Relaxed structures from a DFT study of one Cr atom on free-standing monolayer 1T-SnS2 with two S vacancies, one in each face and as close as they can be

They can include metastable forms and reference structures, such as a clean host or a free molecule. Learned potentials proposed many of the starting structures, and made any amorphous part.

A slab (CrS30Sn16, net moment 2 μB), relaxed in r2SCAN+rVV10:
47
Lattice="14.6204 0 0 -7.3102 12.6617 0 0 0 17" pbc="T T F"
S 0.971 2.898 6.72
S -4.319 12.063 6.718
S 11.77 2.665 6.983
S -0.918 5.849 7.002
S 2.83 5.892 7.048
S -2.708 8.95 7.001
S 8.188 8.865 6.981
S -0.796 12.174 7.048
S 10.036 5.798 7.066
S 0.979 9.011 7.106
S 4.53 2.621 7.196
S 8.248 2.632 7.166
S 6.399 5.834 7.165
S 4.571 9.106 7.273
S 2.858 12.074 7.274
Sn -0.771 1.81 8.039
Sn -6.134 11.097 8.035
Sn 0.964 4.783 8.401
Sn -2.691 11.113 8.399
Sn -2.723 4.786 8.488
Sn -4.531 7.918 8.486
Sn -0.909 7.922 8.489
Sn 6.4 1.598 8.604
Sn 4.58 4.75 8.606
Sn 8.233 4.758 8.598
Sn 2.713 7.863 8.605
Sn 6.416 7.963 8.647
Sn 0.851 11.087 8.606
Sn 2.654 1.537 8.652
Sn 10.1 1.581 8.65
Sn 4.259 10.904 9.028
Cr 6.623 12.269 9.5
S -0.863 3.625 9.81
S -4.608 10.111 9.808
S 4.691 0.425 10.017
S 10.127 3.732 10.03
S 2.709 3.858 10.018
S 0.86 6.799 9.97
S -2.742 6.864 9.971
S 8.29 6.912 10.028
S -0.997 10.014 9.97
S 8.251 0.533 10.074
S 6.426 3.714 10.076
S 4.584 6.888 10.073
S 11.843 0.418 10.282
S 2.465 9.869 10.257
S 6.281 10.053 10.279

A slab (CrS30Sn16, net moment 2 μB), relaxed in r2SCAN+rVV10:
47
Lattice="14.6204 0 0 -7.3102 12.6617 0 0 0 17" pbc="T T F"
S 0.912 2.724 6.768
S -4.496 12.092 6.766
S 4.642 2.682 6.898
S -0.946 5.785 6.915
S 2.756 5.804 6.892
S 4.586 8.859 6.869
S -2.775 8.953 6.914
S 0.894 8.959 6.869
S -0.908 12.15 6.891
S 2.654 12.207 6.872
S 8.286 2.644 7.035
S 11.853 2.615 6.98
S 10.045 5.801 6.98
S 6.43 5.856 7.033
S 8.187 8.958 6.976
Sn 2.811 1.625 8.23
Sn 4.379 10.97 8.161
Sn -0.841 1.726 8.274
Sn 0.933 4.774 8.34
Sn -6.242 11.074 8.266
Sn -2.713 11.086 8.34
Sn 0.867 11.068 8.35
Sn 6.428 1.59 8.423
Sn -2.752 4.765 8.437
Sn 4.589 4.774 8.423
Sn -4.563 7.901 8.435
Sn -0.923 7.911 8.35
Sn 2.708 7.881 8.351
Sn 8.226 4.752 8.487
Sn 10.095 1.551 8.571
Sn 6.388 7.969 8.568
Cr 6.256 12.056 9.508
S 4.576 0.507 9.819
S -0.858 3.695 9.836
S 2.727 3.712 9.819
S 0.896 6.854 9.824
S -0.93 10.014 9.824
S 2.713 10.01 9.759
S -4.548 10.076 9.832
S 8.18 0.483 9.892
S 6.375 3.682 9.911
S 10.078 3.725 9.945
S 4.508 6.843 9.892
S -2.726 6.871 9.881
S 8.262 6.871 9.943
S 11.675 0.474 10.234
S 6.232 9.878 10.232

A slab (CrS30Sn16, net moment 2 μB), relaxed in r2SCAN+rVV10:
47
Lattice="14.6204 0 0 -7.3102 12.6617 0 0 0 17" pbc="T T F"
Sn 13.531 1.351 6.38
S 11.623 2.799 7.195
S 0.821 2.543 7.441
S -4.383 12.129 7.399
S 8.181 2.625 7.537
S -0.871 5.808 7.483
S 2.744 5.795 7.541
S 10.032 5.871 7.491
S -2.72 8.973 7.503
S 8.158 9.085 7.521
S -0.829 12.161 7.545
S 6.377 5.822 7.559
S 0.954 8.987 7.561
S 4.557 9.06 7.632
S 2.877 12.04 7.6
S 4.467 2.584 7.706
Sn -6.391 11.301 8.848
Sn 10.132 1.567 8.907
Sn -2.698 4.752 8.886
Sn -2.729 11.106 8.939
Sn 0.912 4.743 9.001
Sn 8.243 4.762 8.961
Sn -0.922 7.925 8.981
Sn 2.722 7.871 9.032
Sn -4.588 7.985 8.952
Sn 6.411 7.951 9.037
Sn 0.898 11.088 9.034
Sn 6.422 1.594 9.059
Sn 4.572 4.737 9.054
Cr -0.366 1.38 9.281
Sn 2.721 1.458 9.261
Sn 4.454 10.959 9.341
S 12.217 0.571 10.224
S -0.884 3.516 10.269
S 10.149 3.68 10.356
S -2.754 6.85 10.399
S 8.266 6.875 10.439
S -0.954 10.027 10.448
S -4.661 10.157 10.373
S 8.356 0.545 10.459
S 6.463 3.721 10.495
S 2.721 3.834 10.529
S 0.873 6.844 10.463
S 4.578 6.868 10.481
S 6.385 10.002 10.542
S 4.724 0.457 10.566
S 2.616 9.964 10.62

A slab (CrS30Sn16), relaxed in r2SCAN+rVV10:
47
Lattice="14.6204 0 0 -7.3102 12.6617 0 0 0 17" pbc="T T F"
Sn 13.776 0.582 6.457
S 6.648 6.03 7.21
S 4.619 2.791 7.313
S 8.318 2.69 7.386
S 2.837 5.972 7.355
S 8.263 9.146 7.385
S -0.872 12.21 7.414
S -4.518 12.319 7.396
S 0.6 2.407 7.492
S 10.261 5.862 7.464
S 0.928 9.036 7.508
S -2.667 9.05 7.472
S 4.608 9.203 7.531
S 2.819 12.087 7.534
S 12.131 2.38 7.601
S -0.75 5.785 7.691
Sn 4.817 4.995 8.446
Sn 6.424 1.697 8.813
Sn 8.343 4.837 8.795
Sn 6.493 8.087 8.849
Sn -6.539 11.415 8.84
Sn 10.114 1.588 8.925
Sn 2.702 1.716 8.906
Sn 2.763 7.95 8.925
Sn -4.546 8.096 8.875
Sn -2.761 11.216 8.894
Sn -0.863 7.993 9.014
Sn 0.886 11.155 8.953
Sn -2.647 4.916 9.117
Cr -0.873 1.694 9.245
Sn 1.031 4.724 9.306
Sn 4.458 11.078 9.26
S 6.364 3.87 10.17
S 4.66 6.847 10.235
S 4.672 0.679 10.336
S 10.065 3.768 10.342
S 8.277 6.95 10.283
S -4.668 10.237 10.28
S 8.229 0.64 10.355
S 12.004 0.588 10.433
S 6.443 10.091 10.445
S -0.954 10.156 10.4
S 0.884 0.754 10.488
S -1.068 3.623 10.543
S -2.754 7.045 10.467
S 0.989 7.048 10.523
S 2.648 10.019 10.527

A slab (CrS30Sn16), relaxed in r2SCAN+rVV10:
47
Lattice="14.6204 0 0 -7.3102 12.6617 0 0 0 17" pbc="T T F"
Sn 13.558 1.36 6.385
S 11.652 2.822 7.196
S 0.839 2.57 7.445
S -4.365 12.16 7.397
S 8.201 2.658 7.532
S -0.851 5.838 7.483
S 2.765 5.825 7.538
S 10.052 5.902 7.489
S -2.7 9.004 7.501
S 8.177 9.123 7.522
S -0.81 12.192 7.541
S 6.397 5.855 7.559
S 0.974 9.016 7.557
S 4.577 9.089 7.629
S 2.896 12.07 7.594
S 4.489 2.616 7.705
Sn 10.152 1.599 8.901
Sn -2.679 4.782 8.885
Sn -2.709 11.137 8.938
Sn -6.369 11.339 8.852
Sn 0.934 4.773 9
Sn 8.263 4.794 8.96
Sn 2.742 7.901 9.029
Sn -4.569 8.017 8.951
Sn -0.902 7.955 8.979
Sn 6.431 7.983 9.035
Sn 0.917 11.118 9.028
Sn 6.444 1.626 9.056
Sn 4.592 4.769 9.054
Cr -0.354 1.414 9.286
Sn 2.744 1.488 9.262
Sn 4.471 10.989 9.336
S 12.227 0.601 10.226
S -0.866 3.55 10.27
S 10.167 3.711 10.353
S -2.734 6.881 10.398
S 8.285 6.908 10.438
S -0.933 10.057 10.446
S -4.64 10.189 10.373
S 8.378 0.575 10.453
S 6.483 3.752 10.494
S 2.741 3.864 10.528
S 0.894 6.875 10.461
S 4.597 6.901 10.479
S 6.404 10.037 10.538
S 4.75 0.487 10.564
S 2.633 9.994 10.615

A slab (CrS30Sn16), relaxed in r2SCAN+rVV10:
47
Lattice="14.6204 0 0 -7.3102 12.6617 0 0 0 17" pbc="T T F"
S -4.277 12.143 6.575
S -1.167 5.903 6.704
S 2.992 6.008 6.665
S 0.768 2.845 6.756
S 8.185 8.755 6.792
S -2.756 8.965 6.81
S 0.965 9.047 6.911
S -0.759 12.158 6.932
S 4.672 2.66 6.956
S 10.082 5.682 7.044
S 8.314 2.605 7.101
S 6.403 5.772 7.066
S 4.596 9.163 7.103
S 2.935 12.097 7.297
S 11.981 2.377 7.357
Sn 0.947 5.103 7.555
Sn 8.149 11.129 7.809
Sn 2.931 1.379 8.195
Sn -2.718 11.06 8.24
Sn 10.032 7.924 8.341
Sn -0.955 7.95 8.277
Sn 2.758 7.918 8.352
Sn 6.44 1.578 8.473
Sn 4.579 4.715 8.522
Sn 8.234 4.756 8.549
Sn 6.401 7.948 8.479
Sn 0.879 11.065 8.495
Sn -2.702 4.699 8.57
Sn 10.004 1.581 8.714
Sn 4.367 10.906 9.012
Cr 1.034 2.883 9.107
Sn 13.505 1.394 9.157
S 0.863 6.679 9.544
S -4.732 10.198 9.551
S 4.64 0.408 9.822
S -2.744 6.947 9.83
S -1.003 9.974 9.819
S 4.542 6.908 9.879
S 8.258 6.934 9.92
S 8.147 0.484 10.036
S 6.424 3.67 9.98
S 6.417 10.053 9.977
S 10.049 3.735 10.079
S 2.793 3.974 10.053
S 2.488 9.814 10.119
S -0.905 3.785 10.15
S 11.621 0.387 10.425

A slab (CrS30Sn16), relaxed in r2SCAN+rVV10:
47
Lattice="14.6204 0 0 -7.3102 12.6617 0 0 0 17" pbc="T T F"
S 1.163 2.721 5.984
S -4.249 12.077 6.892
S 4.724 2.711 7.205
S 8.164 8.787 7.216
S -2.695 8.891 7.322
S 2.703 5.803 7.409
S 6.39 5.819 7.43
S -0.716 12.119 7.368
S 8.423 2.56 7.527
S 10.129 5.688 7.521
S -1.029 5.818 7.536
S 0.936 8.99 7.516
S 4.49 9.093 7.612
Cr 0.191 2.201 7.719
S 3.012 12.163 7.805
S 12.427 2.48 7.992
Sn -6.426 11.19 8.145
Sn 2.802 1.583 8.333
Sn -2.762 11.071 8.619
Sn 6.4 1.579 8.8
Sn 4.551 4.749 8.844
Sn 10.014 7.956 8.784
Sn 0.893 4.615 8.892
Sn 8.217 4.763 8.9
Sn 2.697 7.807 8.94
Sn -0.95 7.903 8.929
Sn 6.377 7.957 8.904
Sn 0.859 11.044 9.022
Sn -2.692 4.804 9.171
Sn 10.017 1.539 9.27
Sn 4.388 10.91 9.48
S 4.409 0.531 10.043
S -4.776 10.24 9.951
Sn -0.925 1.725 10.19
S 2.842 3.599 10.249
S 6.392 3.663 10.295
S 8.222 6.917 10.325
S -1.07 10.05 10.323
S 0.875 6.743 10.356
S 4.579 6.83 10.363
S -2.862 7.028 10.42
S 6.43 10.06 10.399
S 8.065 0.5 10.485
S 10.007 3.718 10.498
S 2.506 9.872 10.632
S 11.648 0.444 10.943
S -1.131 4.04 11.017

A slab (CrS30Sn16, net moment 2 μB), relaxed in r2SCAN+rVV10:
47
Lattice="14.6204 0 0 -7.3102 12.6617 0 0 0 17" pbc="T T F"
S 4.691 2.717 6.387
S 4.558 8.796 6.438
S 8.263 2.665 6.542
S 2.667 5.697 6.548
S 0.863 8.925 6.509
S -4.538 12.136 6.462
S -0.919 12.132 6.524
S 2.637 12.222 6.475
S 6.421 5.839 6.556
S 10.072 5.809 6.605
S -2.769 8.942 6.564
S 8.162 9.114 6.628
S 12.022 2.526 6.734
S -0.943 5.713 6.65
S 0.715 2.372 6.779
Cr 13.613 1.011 7.717
Sn 2.909 1.623 7.666
Sn 4.694 11.033 7.741
Sn 2.725 7.896 7.947
Sn 0.929 11.07 7.949
Sn 6.45 1.577 7.974
Sn 10.064 1.582 8.004
Sn 4.577 4.766 7.973
Sn 8.226 4.761 8.023
Sn -0.928 7.904 8.044
Sn -2.774 11.085 7.967
Sn 0.893 4.67 8.101
Sn 11.862 4.713 8.119
Sn 6.375 7.917 8.064
Sn 10.007 7.966 8.05
Sn 8.034 11.186 8.151
S 2.845 10.085 9.298
S 4.503 0.582 9.373
S 2.763 3.529 9.408
S 6.369 3.667 9.444
S -0.914 10.05 9.445
S 8.237 0.52 9.465
S 10.032 3.659 9.521
S 4.512 6.8 9.46
S 8.217 6.843 9.5
S -2.783 6.91 9.514
S 0.953 6.89 9.47
S -4.631 10.14 9.481
S 12.017 0.56 9.561
S 6.315 9.863 9.602
S -0.916 3.989 9.81
Sn -0.604 1.606 10.613

A slab (CrS30Sn16), relaxed in r2SCAN+rVV10:
47
Lattice="14.6204 0 0 -7.3102 12.6617 0 0 0 17" pbc="T T F"
S 1.161 2.79 6.575
S 11.791 2.676 6.85
S 4.875 2.752 6.881
S -0.952 5.826 6.921
S 2.469 12.229 6.948
S 2.815 5.847 6.963
S 0.916 8.932 7.02
S -4.608 12.13 7.024
S -2.827 8.977 7.081
S -0.946 12.181 7.121
S 9.973 5.85 7.17
S 6.482 5.855 7.181
S 4.634 8.846 7.178
S 8.151 9.196 7.45
S 8.402 2.592 7.456
Sn -0.653 1.663 7.842
Cr 11.604 0.545 7.893
Sn 2.989 1.67 7.987
Sn 0.936 4.788 8.285
Sn 11.899 4.689 8.43
Sn 4.596 4.771 8.504
Sn -0.929 7.908 8.451
Sn 2.721 7.873 8.527
Sn -2.777 11.092 8.521
Sn 0.934 11.052 8.478
Sn 6.381 1.57 8.648
Sn 8.21 4.801 8.723
Sn -4.572 7.935 8.66
Sn 6.398 7.883 8.761
Sn 4.647 10.812 8.805
Sn -6.405 11.169 9.192
Sn 9.725 1.73 9.445
S -0.742 3.474 9.642
S 2.673 3.506 9.703
S 4.383 0.601 9.897
S 0.894 6.764 9.899
S -0.894 10.002 9.935
S -2.654 6.77 9.956
S 2.667 9.945 10.044
S 6.3 3.687 10.089
S 4.468 6.735 10.068
S 11.77 0.757 10.244
S 8.231 6.868 10.191
S -4.367 9.95 10.208
S 7.918 0.412 10.335
S 10.089 3.961 10.296
S 6.239 9.775 10.425

A slab (CrS30Sn16), relaxed in r2SCAN+rVV10:
47
Lattice="14.6204 0 0 -7.3102 12.6617 0 0 0 17" pbc="T T F"
S 0.867 2.733 6.585
S -4.518 12.06 6.587
S 4.596 2.663 6.773
S 11.658 2.74 6.816
S -0.938 5.847 6.825
S 2.788 5.911 6.828
S 8.195 8.74 6.813
S -2.723 8.94 6.824
S -0.804 12.135 6.829
S 10.046 5.809 6.899
S 1.027 9.045 6.919
S 8.263 2.624 6.965
S 6.396 5.857 6.963
S 4.725 9.162 7.053
S 2.976 12.187 7.056
Cr 5.228 11.469 7.222
Sn 13.586 1.585 7.886
Sn 8.155 10.985 7.885
Sn 2.738 1.59 8.072
Sn 0.918 4.752 8.187
Sn -2.744 11.096 8.186
Sn 6.388 1.587 8.308
Sn -2.752 4.773 8.332
Sn 4.56 4.752 8.306
Sn -4.559 7.905 8.331
Sn -0.893 7.935 8.316
Sn 8.207 4.747 8.386
Sn 2.776 7.949 8.4
Sn 0.953 11.104 8.403
Sn 10.082 1.586 8.568
Sn 6.406 7.951 8.563
S -0.873 3.502 9.582
S -4.721 10.167 9.582
S 4.539 0.495 9.672
S 2.69 3.698 9.671
S 0.892 6.807 9.749
Sn 4.635 11.127 9.691
S 6.349 3.674 9.811
S -2.721 6.879 9.8
S -0.977 10.044 9.75
S 8.149 0.528 9.856
S 10.064 3.769 9.877
S 4.526 6.809 9.853
S 8.285 6.846 9.875
S 2.523 9.906 10.113
S 11.68 0.763 10.415
S 6.499 9.75 10.408

A slab (CrS30Sn16), relaxed in r2SCAN+rVV10:
47
Lattice="14.6204 0 0 -7.3102 12.6617 0 0 0 17" pbc="T T F"
S 4.784 2.668 6.61
S 4.421 8.859 6.568
S 0.982 2.602 6.713
S 6.554 5.677 6.744
S 2.772 5.769 6.74
Cr 4.623 11.013 6.73
S 0.864 8.913 6.848
S -0.907 12.034 6.824
S -4.579 12.065 6.816
S 2.649 12.14 6.797
S 11.885 2.528 6.929
S 8.354 2.56 6.886
S -0.917 5.732 6.867
S 6.728 11.415 6.914
S 10.147 5.784 6.969
S -2.861 8.821 6.955
Sn 2.968 1.606 7.857
Sn 6.597 8.017 8.129
Sn 6.444 1.529 8.244
Sn 0.985 4.666 8.22
Sn 4.682 4.769 8.16
Sn 13.763 1.481 8.339
Sn 8.269 4.69 8.327
Sn -0.868 7.834 8.346
Sn 2.77 7.849 8.254
Sn -2.818 11.034 8.264
Sn 0.864 11.005 8.332
Sn -2.66 4.614 8.394
Sn 10.074 1.513 8.454
Sn -4.374 7.704 8.673
Sn 4.566 11.012 9.3
Sn -6.539 11.561 9.259
S 4.491 0.539 9.644
S 2.837 3.551 9.558
S 4.719 6.883 9.588
S 6.394 3.636 9.715
S 1.015 6.747 9.729
S 8.142 0.452 9.791
S -0.764 3.639 9.793
S 10.081 3.651 9.847
S -4.567 9.913 9.816
S -0.979 9.969 9.767
S 8.31 6.742 9.859
S -2.544 6.695 9.956
S 2.512 9.83 9.956
S 11.652 0.591 10.2
S 6.418 9.975 10.432

A slab (CrS30Sn16, net moment 2 μB), relaxed in r2SCAN+rVV10:
47
Lattice="14.6204 0 0 -7.3102 12.6617 0 0 0 17" pbc="T T F"
S 4.694 2.706 6.387
S 2.584 12.215 6.435
S 0.93 2.668 6.458
S 2.736 5.803 6.521
S 6.438 5.827 6.54
S 4.592 8.838 6.472
S 0.849 8.95 6.506
S -1.046 12.127 6.546
S 11.97 2.516 6.624
S 8.264 2.645 6.554
S -0.953 5.796 6.56
S 10.065 5.822 6.603
S -2.836 8.992 6.648
S 8.197 9.151 6.731
S -4.9 12.1 6.778
Sn 2.857 1.713 7.667
Sn 4.589 11.214 7.737
Cr 7.68 11.285 7.714
Sn 2.739 7.934 7.946
Sn 0.888 11.077 7.943
Sn 6.414 1.584 7.972
Sn 0.901 4.721 7.963
Sn 8.234 4.747 8.021
Sn 11.9 4.687 8.047
Sn 4.589 4.801 7.972
Sn -0.931 7.91 8.04
Sn 6.399 7.927 8.003
Sn 13.701 1.367 8.143
Sn 10.041 1.566 8.061
Sn 10.011 7.92 8.118
Sn -2.821 11.104 8.099
S 2.844 10.087 9.294
S 4.436 0.632 9.406
S 2.753 3.615 9.372
S 6.358 3.685 9.442
S 0.935 6.849 9.441
S 8.143 0.511 9.458
S -0.845 3.582 9.475
S 10.033 3.698 9.498
S -2.719 6.799 9.511
S 4.566 6.877 9.463
S 8.183 6.863 9.52
S -0.869 10.045 9.467
S 11.699 0.542 9.598
S 6.494 10.132 9.559
S -4.315 9.876 9.809
Sn -6.222 11.338 10.613

A slab (CrS30Sn16, net moment 2 μB), relaxed in r2SCAN+rVV10:
47
Lattice="14.6204 0 0 -7.3102 12.6617 0 0 0 17" pbc="T T F"
Sn 13.423 0.433 6.532
S 4.699 2.752 7.104
S -4.471 12.117 7.163
S 8.318 2.675 7.327
S 2.658 5.761 7.313
S 6.453 5.894 7.317
S -2.745 8.946 7.324
S 4.592 8.908 7.293
S 0.906 8.958 7.288
S -0.87 12.147 7.268
S 2.7 12.237 7.265
S 12.012 2.477 7.434
S -0.921 5.763 7.401
S 10.126 5.847 7.394
S 0.652 2.235 7.538
S 8.189 9.224 7.519
Sn 2.932 1.589 8.361
Sn 6.462 1.605 8.703
Sn 4.59 4.795 8.697
Sn 2.775 7.961 8.739
Sn -2.735 11.102 8.703
Sn 0.957 11.098 8.73
Sn 8.247 4.788 8.779
Sn -0.901 7.963 8.804
Sn 6.381 7.979 8.849
Sn 4.711 11.201 8.812
Sn 10.073 1.542 8.867
Sn 0.893 4.816 8.917
Sn -4.588 7.993 8.85
Sn -2.703 4.832 8.973
Cr 13.565 1.684 9.136
Sn -6.453 11.232 9.201
S 4.502 0.609 10.096
S 2.733 3.526 10.063
S 8.178 0.541 10.247
S 6.37 3.687 10.179
S 4.527 6.804 10.23
S -0.891 10.089 10.204
S 2.797 10.094 10.169
S 10.067 3.699 10.273
S 0.958 6.946 10.274
S 8.229 6.874 10.277
S -2.725 6.956 10.328
S -4.455 10.07 10.337
S 11.877 0.64 10.406
S -0.864 3.739 10.374
S 6.297 9.903 10.468

A slab (CrS30Sn16, net moment 2 μB), relaxed in r2SCAN+rVV10:
47
Lattice="14.6204 0 0 -7.3102 12.6617 0 0 0 17" pbc="T T F"
S 9.856 5.851 6.438
S -0.767 5.982 6.449
S 8.136 8.901 6.406
S -2.803 9.069 6.525
S -4.63 12.178 6.493
S 0.703 2.815 6.565
S 6.321 5.813 6.632
S 0.927 9.144 6.583
S 4.529 9.122 6.614
S 2.763 5.915 6.662
S -0.958 12.242 6.661
S 2.694 12.386 6.728
S 6.4 12.424 6.693
S 8.159 2.625 6.756
S 4.396 2.684 6.754
Sn 11.838 4.638 7.63
Sn 8.155 10.961 7.716
Sn 2.467 1.569 7.95
Sn 10.041 7.89 7.929
Cr -0.96 1.785 8.013
Sn 0.87 4.874 8.048
Sn -0.955 7.968 7.961
Sn 6.33 7.973 8.029
Sn 8.177 4.793 8.097
Sn 2.706 8.043 8.088
Sn -2.787 11.146 8.072
Sn 0.848 11.14 8.121
Sn 4.559 11.263 8.082
Sn 6.249 1.631 8.211
Sn 4.531 4.84 8.154
Sn 9.825 1.598 8.462
S -2.778 6.708 9.273
S 11.985 0.775 9.446
S -4.711 10.093 9.372
S 6.457 10.179 9.445
S 0.837 7.02 9.496
S 8.204 6.971 9.462
S -1.018 10.009 9.505
S 4.534 0.487 9.611
S -0.65 3.535 9.644
S 6.327 3.781 9.608
S 9.922 3.769 9.606
S 4.566 7.026 9.566
S 2.739 10.155 9.555
S 8.054 0.492 9.743
S 2.671 4.172 9.79
Sn 1.299 2.127 10.594

A slab (CrS30Sn16), relaxed in r2SCAN+rVV10:
47
Lattice="14.6204 0 0 -7.3102 12.6617 0 0 0 17" pbc="T T F"
S -4.408 12.11 6.49
S 11.895 2.615 6.739
S 0.758 2.713 6.657
S 9.976 5.849 6.715
S -2.773 8.985 6.739
S 8.122 8.961 6.727
S 8.205 2.634 6.805
S 4.542 2.681 6.809
S -0.934 5.805 6.759
S 2.742 5.835 6.804
S 6.362 5.823 6.819
S 0.922 8.985 6.809
S -0.847 12.156 6.76
S 4.528 9.06 6.909
S 2.839 12.051 6.886
Sn 2.633 1.472 7.916
Sn 8.088 11.217 7.963
Cr -0.895 1.71 8.081
Sn 11.794 4.766 8.086
Sn 10.127 1.575 8.22
Sn 0.896 4.75 8.199
Sn 8.214 4.754 8.243
Sn -0.965 7.938 8.229
Sn 9.993 7.985 8.192
Sn -2.764 11.136 8.163
Sn 6.415 1.575 8.29
Sn 4.576 4.744 8.281
Sn 2.681 7.887 8.306
Sn 6.366 7.934 8.313
Sn 0.868 11.091 8.275
Sn 4.414 10.963 8.613
S 12.175 0.559 9.532
S -4.735 10.206 9.534
S -2.808 6.844 9.639
S 4.663 0.488 9.689
S 8.31 0.551 9.722
S -0.748 3.496 9.702
S 6.419 3.703 9.738
S 10.108 3.712 9.674
S 0.815 6.856 9.698
S 8.239 6.875 9.702
S -1.012 10.037 9.681
S 4.535 6.839 9.751
S 6.328 9.965 9.823
S 2.669 3.988 9.904
S 2.568 9.967 9.889
Sn 1.264 1.884 10.51

A slab (CrS30Sn16, net moment 2 μB), relaxed in r2SCAN+rVV10:
47
Lattice="14.6204 0 0 -7.3102 12.6617 0 0 0 17" pbc="T T F"
S -4.083 12.06 6.102
S 8.345 8.542 6.436
S 4.644 2.797 6.683
S -2.519 8.713 6.736
S -0.732 12.155 6.844
S 10.203 5.592 7.045
S 6.332 5.9 6.968
S 4.566 9.152 7.008
S 8.291 2.689 7.14
S 2.617 5.871 7.13
S 0.971 8.988 7.056
Sn -6.036 10.866 7.118
S 2.601 12.417 7.229
S -0.855 5.537 7.311
S 0.535 1.625 7.518
Sn 2.884 1.448 7.702
S 12.02 2.444 7.85
Sn -2.612 10.979 7.983
Sn -4.485 7.835 8.171
Sn 6.322 1.63 8.33
Sn 4.508 4.864 8.422
Sn 6.431 8.111 8.358
Sn 8.135 4.839 8.481
Sn -0.853 7.891 8.483
Sn 2.81 8.029 8.51
Sn 0.908 11.139 8.541
Sn 4.545 11.293 8.589
Cr 7.177 12.308 8.736
Sn 11.808 4.737 8.86
Sn 0.892 4.855 8.93
Sn 9.853 1.666 8.972
S -4.641 10.158 9.198
S 4.289 0.485 9.464
S 2.733 3.487 9.718
S 8.251 7.044 9.755
S -1.017 10.064 9.808
S 6.78 10.179 9.801
S 6.216 3.707 9.858
S -2.801 7.038 9.938
S 4.64 6.982 9.904
Sn 13.228 1.611 10.016
S 2.749 10.114 10.002
S 7.809 0.558 10.051
S 0.955 7.034 10.113
S 9.782 3.921 10.212
S -0.996 4.035 10.59
S 11.103 0.749 10.898

A slab (CrS30Sn16, net moment 2 μB), relaxed in r2SCAN+rVV10:
47
Lattice="14.6204 0 0 -7.3102 12.6617 0 0 0 17" pbc="T T F"
S 11.781 2.732 6.766
S 2.569 12.099 6.765
S 8.051 2.689 6.895
S -0.983 5.793 6.913
S 9.936 5.812 6.891
S 8.105 8.868 6.872
S -2.824 8.968 6.869
S 0.846 8.961 6.913
S -4.583 12.215 6.872
S -1.021 12.157 6.89
S 0.841 2.623 6.978
S 4.407 2.651 7.033
S 2.648 5.809 6.978
S 6.262 5.864 7.032
S 4.504 8.967 6.977
Sn 9.882 1.632 8.229
Sn -6.307 10.979 8.163
Sn 13.535 1.732 8.27
Sn 11.76 4.78 8.339
Sn -1.007 7.919 8.349
Sn 0.784 11.093 8.338
Sn 4.312 11.081 8.269
Sn 6.265 1.598 8.42
Sn 0.823 4.772 8.434
Sn 8.103 4.782 8.42
Sn 2.633 7.908 8.433
Sn 9.984 7.888 8.351
Sn -2.796 11.077 8.35
Sn 4.467 4.759 8.485
Sn 2.597 1.558 8.571
Sn 6.303 7.978 8.57
Cr 6.434 12.064 9.508
S 8.116 0.516 9.817
S -1.069 3.699 9.833
S 9.965 3.72 9.818
S -2.825 6.861 9.823
S -4.642 10.017 9.759
S -1 10.023 9.823
S 2.617 10.082 9.833
S 4.514 0.493 9.891
S 2.613 3.733 9.943
S 6.318 3.69 9.909
S 0.796 6.878 9.878
S 4.428 6.877 9.942
S 8.184 6.851 9.891
S 1.019 0.476 10.235
S 6.452 9.886 10.235

A slab (CrS30Sn16, net moment 2 μB), relaxed in r2SCAN+rVV10:
47
Lattice="14.6204 0 0 -7.3102 12.6617 0 0 0 17" pbc="T T F"
S 1.08 2.77 5.982
S 4.826 2.793 6.119
S 11.716 2.692 6.248
S -0.949 5.863 6.265
S 2.809 5.897 6.29
S -4.559 12.154 6.311
S 8.287 2.681 6.404
S 6.468 5.945 6.43
S 10.019 5.925 6.438
S -2.796 8.996 6.404
S 0.932 9.001 6.418
S -0.862 12.16 6.356
S 4.587 9.106 6.601
S 2.848 12.087 6.552
S 8.135 9.285 6.772
Sn 13.735 1.47 7.288
Sn 2.968 1.726 7.272
Sn 0.92 4.742 7.607
Sn 6.458 1.617 7.796
Sn -2.72 4.743 7.764
Sn 4.612 4.808 7.756
Sn -0.92 7.932 7.819
Sn -2.738 11.131 7.806
Sn 10.06 1.568 7.891
Sn 8.254 4.797 7.89
Sn 2.755 7.91 7.863
Sn 0.917 11.12 7.874
Sn -4.578 7.996 7.978
Sn 6.35 7.966 8.013
Cr 4.513 11.072 7.977
Sn -6.347 11.32 8.408
S -0.818 3.484 8.981
S 2.717 3.546 9.021
S 4.489 0.655 9.124
S 0.899 6.747 9.212
S 6.38 3.719 9.269
S 10.109 3.708 9.308
S -2.686 6.811 9.297
S -0.941 10.064 9.277
S 11.856 0.412 9.359
S 8.185 0.575 9.351
S 4.518 6.771 9.371
S 8.222 6.882 9.423
S 2.466 9.889 9.536
S -4.36 10.032 9.495
S 6.103 10.047 9.56
Sn 4.189 11.114 11.018

A slab (CrS30Sn16), relaxed in r2SCAN+rVV10:
47
Lattice="14.6204 0 0 -7.3102 12.6617 0 0 0 17" pbc="T T F"
S 0.975 2.578 6.501
S 4.792 2.749 6.5
S 11.765 2.655 6.627
S 8.323 2.62 6.733
S -0.92 5.778 6.709
S 2.761 5.81 6.683
S 6.498 5.877 6.731
S -4.545 12.113 6.709
S -0.834 12.083 6.698
S 10.098 5.893 6.801
S -2.83 8.897 6.815
S 0.92 8.934 6.785
S 4.406 8.906 6.752
S 2.907 12.08 6.82
Cr 5.057 11.07 6.877
S 7.251 10.266 7.046
Sn 2.979 1.638 7.729
Sn 13.625 1.35 7.782
Sn 0.941 4.632 8.048
Sn 6.471 1.574 8.115
Sn 4.648 4.791 8.096
Sn -2.76 11.098 8.144
Sn 11.93 4.644 8.17
Sn 8.245 4.756 8.16
Sn -0.873 7.873 8.233
Sn 0.939 11.052 8.222
Sn 10.093 1.536 8.295
Sn 2.708 7.846 8.295
Sn 6.347 8.085 8.338
Sn -4.363 7.785 8.503
Sn -6.535 11.434 9.142
S -0.819 3.373 9.424
S 2.772 3.522 9.433
Sn 4.569 11.078 9.415
S 4.547 0.585 9.521
S 6.411 3.685 9.596
S -0.951 10.019 9.642
S 8.178 0.499 9.662
S 10.07 3.723 9.658
S 0.912 6.689 9.653
S 4.523 6.753 9.709
S 8.285 6.875 9.685
S -4.499 9.959 9.739
S -2.579 6.693 9.79
S 2.49 9.874 9.959
S 11.727 0.727 10.109
S 6.385 9.858 10.5
